Relaxed surfaces of ZnTcO3F3 (Pmn21)

Miller indices refer to the conventional cell with roughly a = 5.5 Å, b = 5.4 Å, c = 7.7 Å. A slab's termination, or an adsorbate's site, needn't be the most stable one. Unless it was free, the lattice is the bulk crystal's, which may come from another functional.

A (110) slab (18 F, 18 O, 6 Tc and 6 Zn atoms), relaxed in r2SCAN+rVV10 with the first 20 atoms held:
48
Lattice="7.6979 0 0 0 7.7072 0 0 0 25.8732" pbc="T T F"
F 0.94 3.848 10.897
O 4.815 7.668 10.956
O 4.829 3.815 11.069
F 1.006 7.702 11.128
Tc 5.033 3.622 12.746
Zn 1.081 3.737 12.85
F 1.011 1.779 12.92
O 4.831 1.95 12.949
O 6.712 3.815 12.93
O 1.007 5.803 12.924
F 2.803 7.702 12.905
O 6.825 7.668 12.943
F 3.035 3.848 12.969
F 4.828 5.632 12.953
Zn 4.758 7.59 13.023
Tc 0.806 7.475 13.128
F 4.832 3.848 14.745
O 1.01 7.668 14.805
O 1.023 3.815 14.917
F 4.899 7.702 14.977
O 0.869 3.836 7.21
F 4.898 0.114 7.441
Tc 1.148 3.635 8.836
O 1.121 1.93 9.003
O 2.827 3.993 8.956
F 0.742 5.652 9.044
F 6.791 3.64 9.056
Zn 4.849 3.731 9.133
O 4.965 5.773 9.056
O 2.907 7.453 9.084
F 6.649 0.16 9.154
F 4.549 1.833 9.158
Zn 0.858 7.597 9.242
Tc 4.61 7.435 9.258
Tc 1.229 3.581 16.616
Zn 4.981 3.743 16.632
F 6.888 4.014 16.719
F 1.289 5.686 16.716
Zn 0.99 7.585 16.74
F 5.097 1.799 16.829
O 0.874 1.92 16.817
O 2.932 3.6 16.789
F 6.745 7.493 16.817
O 3.012 0.14 16.917
O 4.718 5.784 16.87
Tc 4.691 7.489 17.037
F 0.94 3.968 18.432
O 4.97 7.69 18.663

A (010) slab (12 F, 12 O, 4 Tc and 4 Zn atoms), relaxed in r2SCAN+rVV10:
32
Lattice="5.4739 0 0 0 7.7072 0 0 0 25.1943" pbc="T T F"
O 1.303 3.837 7.159
O 4.171 3.837 7.159
Tc 0 3.512 8.14
O 0 1.768 8.263
F 0 5.786 8.39
Zn 0 7.599 8.845
F 1.239 3.775 9.75
F 4.235 3.775 9.75
F 1.499 0.069 10.014
F 3.975 0.069 10.014
Zn 2.737 3.751 10.995
O 2.737 5.832 11.239
F 2.737 1.794 11.343
Tc 2.737 7.495 11.6
O 1.326 3.807 12.551
O 4.148 3.807 12.551
O 1.411 7.66 12.643
O 4.063 7.66 12.643
Tc 0 3.641 13.594
F 0 5.647 13.851
O 0 1.979 13.955
Zn 0 7.605 14.199
F 1.238 3.923 15.18
F 4.236 3.923 15.18
F 1.498 7.629 15.444
F 3.975 7.629 15.444
Zn 2.737 3.745 16.35
F 2.737 1.933 16.804
O 2.737 5.622 16.931
Tc 2.737 7.366 17.054
O 1.434 7.691 18.035
O 4.04 7.691 18.035

A (110) slab (30 F, 30 O, 10 Tc and 10 Zn atoms), relaxed in r2SCAN+rVV10 with the first 26 atoms held:
80
Lattice="7.6979 0 0 0 7.7072 0 0 0 33.5706" pbc="T T F"
F 3.035 3.848 12.969
Zn 4.758 7.59 13.023
Tc 0.806 7.475 13.128
F 4.832 3.848 14.745
O 1.01 7.668 14.805
O 1.023 3.815 14.917
F 4.899 7.702 14.977
Tc 1.227 3.622 16.594
Zn 4.973 3.737 16.699
F 4.903 1.779 16.769
O 1.026 1.95 16.798
O 2.906 3.815 16.779
F 6.928 3.848 16.817
F 1.022 5.632 16.802
O 4.9 5.803 16.773
O 3.019 7.668 16.792
F 6.696 7.702 16.753
Zn 0.953 7.59 16.872
Tc 4.698 7.475 16.976
F 1.027 3.848 18.594
O 4.902 7.668 18.653
O 4.916 3.815 18.766
F 1.093 7.702 18.825
Tc 5.119 3.622 20.443
Zn 1.167 3.737 20.547
F 2.89 7.702 20.602
O 0.796 3.85 7.147
F 4.987 0.251 7.449
Tc 1.107 3.561 8.753
O 4.834 5.708 8.831
O 0.982 1.856 8.863
O 2.807 3.815 8.851
O 2.862 7.492 8.919
F 6.759 3.672 9.05
F 0.831 5.591 9.07
Zn 4.813 3.679 9.19
Tc 4.554 7.363 9.17
Zn 0.846 7.54 9.283
F 6.629 7.668 9.262
F 4.62 1.776 9.359
F 0.969 3.711 10.795
O 4.672 7.427 10.875
O 4.812 4.003 11.129
F 1.129 0.066 11.175
Zn 1.096 3.736 12.771
Tc 5.051 3.661 12.777
O 4.862 1.975 12.859
O 6.734 3.843 12.935
O 1.028 5.807 12.891
O 6.826 7.649 12.903
F 2.813 0.036 12.987
F 0.967 1.792 12.968
F 4.832 5.649 13.09
F 1.094 1.796 20.481
F 3.112 3.889 20.584
F 4.959 5.646 20.602
O 6.89 7.696 20.635
O 4.898 1.953 20.679
O 6.798 3.795 20.667
O 1.063 5.828 20.711
Tc 0.875 7.514 20.793
Zn 4.83 7.589 20.799
O 1.113 0.15 22.442
F 4.796 3.919 22.396
O 1.254 3.574 22.696
F 4.956 7.565 22.775
F 1.305 5.63 24.211
Zn 5.08 3.686 24.288
F 6.994 3.815 24.309
Tc 1.372 3.509 24.401
Zn 1.112 7.533 24.38
F 5.094 1.738 24.501
F 6.864 7.526 24.52
O 1.091 1.854 24.739
O 3.063 3.639 24.651
O 4.943 5.709 24.708
O 3.119 7.669 24.72
Tc 4.819 7.415 24.818
F 0.938 4.104 26.122
O 5.13 7.704 26.424
